Relaxed surfaces of La2Pt6Si (P4mm)

Miller indices refer to the conventional cell with roughly a = 4.1 Å, c = 9.4 Å. A slab's termination, or an adsorbate's site, needn't be the most stable one. Unless it was free, the lattice is the bulk crystal's, which may come from another functional.

A (001) slab (4 La, 12 Pt and 2 Si atoms), relaxed in LDA with the first 8 atoms held:
18
Lattice="4.0997 0 0 0 4.0997 0 0 0 32.6568" pbc="T T F"
La 2.05 2.05 12.329
Si 0 0 14.016
Pt 2.05 0 15.233
Pt 0 2.05 15.233
Pt 0 0 17.424
La 2.05 2.05 17.456
Pt 2.05 0 19.546
Pt 0 2.05 19.546
La 2.05 2.05 7.663
Pt 0 0 8.076
Pt 2.05 0 9.95
Pt 0 2.05 9.95
Pt 0 0 11.751
Pt 0 0 21.319
La 2.05 2.05 22.065
Si 0 0 23.578
Pt 2.05 0 24.674
Pt 0 2.05 24.674

A (112) slab (10 La, 30 Pt and 5 Si atoms), relaxed in LDA with the first 11 atoms held:
45
Lattice="5.7978 0 0 0 11.218 0 0 0 26.7392" pbc="T T F"
Si 2.899 8.44 11.474
Pt 0 5 12.783
Pt 1.449 2.706 13.092
Pt 4.348 2.706 13.092
La 2.899 5.498 13.084
Pt 2.899 0.139 13.235
La 0 0.167 13.252
Pt 1.449 8.733 13.344
Pt 4.348 8.733 13.344
Si 0 6.942 13.956
Pt 2.899 3.502 15.265
Pt 0 7.965 7.917
La 0 3.164 7.985
Pt 1.422 5.695 8.243
Pt 4.376 5.695 8.243
La 2.899 8.685 8.268
Pt 2.899 3.168 8.359
Pt 1.562 0.606 8.508
Pt 4.236 0.606 8.508
Si 0 10.087 8.829
Pt 2.899 6.496 10.314
Pt 1.408 4.194 10.6
Pt 4.389 4.194 10.6
Pt 0 1.666 10.705
La 0 7.081 10.653
La 2.899 1.673 10.805
Pt 1.42 10.179 10.835
Pt 4.378 10.179 10.835
Pt 1.409 1.242 15.59
Pt 4.388 1.242 15.59
La 0 4.018 15.592
La 2.899 9.892 15.694
Pt 1.422 7.269 15.814
Pt 4.376 7.269 15.814
Pt 0 9.807 15.766
Si 2.899 5.482 16.345
Pt 0 1.899 17.886
La 2.899 2.342 18.031
Pt 1.508 10.81 17.98
Pt 4.29 10.81 17.98
Pt 2.899 8.287 18.088
Pt 1.439 5.696 18.159
Pt 4.359 5.696 18.159
La 0 8.376 18.459
Si 0 3.99 18.757

A (113) slab (10 La, 30 Pt and 5 Si atoms), relaxed in LDA with the first 18 atoms held:
45
Lattice="5.7978 0 0 2.8989 12.9561 0 0 0 26.2451" pbc="T T F"
Pt 4.348 10.48 11.722
Pt 7.247 10.48 11.722
Si 5.798 8.605 11.979
La 2.899 0.144 12.139
Pt 5.798 0.121 12.118
Pt 1.449 2.667 12.468
Pt 4.348 2.667 12.468
Pt 2.899 4.978 12.605
La 5.798 5.409 12.996
Pt 4.348 8.535 13.871
Pt 7.247 8.535 13.871
Si 2.899 6.659 14.128
Pt 5.798 11.131 14.266
La 2.899 11.155 14.288
Pt 1.449 0.721 14.617
Pt 4.348 0.721 14.617
Pt 5.798 3.032 14.754
La 2.899 3.463 15.145
La 2.898 4.548 7.866
Pt 4.278 7.152 8.103
Pt 7.317 7.152 8.102
Pt 5.797 5.024 8.274
Pt 2.898 9.349 8.254
La 5.797 9.77 8.894
La 5.797 2.095 9.704
Pt 4.472 12.594 9.655
Pt 7.123 12.594 9.655
Pt 2.898 2.132 9.879
Si 2.899 10.9 9.869
Pt 1.461 4.524 10.405
Pt 4.337 4.525 10.405
Pt 5.798 6.965 10.365
La 2.899 7.491 10.801
Pt 4.328 6.616 15.99
Pt 7.268 6.616 15.991
Si 5.797 4.765 16.187
Pt 2.898 9.143 16.33
La 5.797 9.163 16.685
Pt 4.287 11.608 16.684
Pt 7.308 11.608 16.684
Pt 2.899 0.888 16.957
La 5.798 1.432 17.231
Pt 1.536 4.538 17.872
Pt 4.262 4.538 17.873
Si 2.899 2.731 18.232

A (111) slab (8 La, 24 Pt and 4 Si atoms), relaxed in LDA with the first 14 atoms held:
36
Lattice="5.7978 0 0 2.8989 10.0315 0 0 0 26.5303" pbc="T T F"
La 2.899 3.538 11.379
Pt 5.798 3.507 11.369
Pt 1.449 0.991 12.124
Pt 4.348 0.991 12.124
Pt 5.798 7.267 12.504
La 2.899 7.824 12.673
Si 5.798 9.438 13.16
Pt 4.348 5.12 13.37
Pt 7.247 5.12 13.37
Pt 2.899 2.669 14.145
La 5.798 2.7 14.154
Pt 1.449 0.153 14.899
Pt 4.348 0.153 14.899
Pt 2.899 6.429 15.28
Pt 4.408 6.537 8.114
Pt 7.189 6.537 8.114
La 5.798 4.091 8.277
Pt 2.899 4.191 8.625
Pt 1.56 1.857 9.47
Pt 4.238 1.857 9.469
Pt 2.899 8.098 9.722
La 5.798 8.773 9.818
Si 5.798 0.284 10.29
Pt 4.386 5.924 10.658
Pt 7.208 5.924 10.658
La 5.798 7.041 15.431
Si 2.898 8.601 15.859
Pt 1.44 4.221 16.222
Pt 4.357 4.22 16.223
Pt 5.799 1.724 16.851
La 2.899 1.861 17.109
Pt 4.351 9.256 17.571
Pt 7.242 9.255 17.57
Pt 5.798 5.612 18.021
La 2.898 6.229 18.088
Si 5.797 7.799 18.616
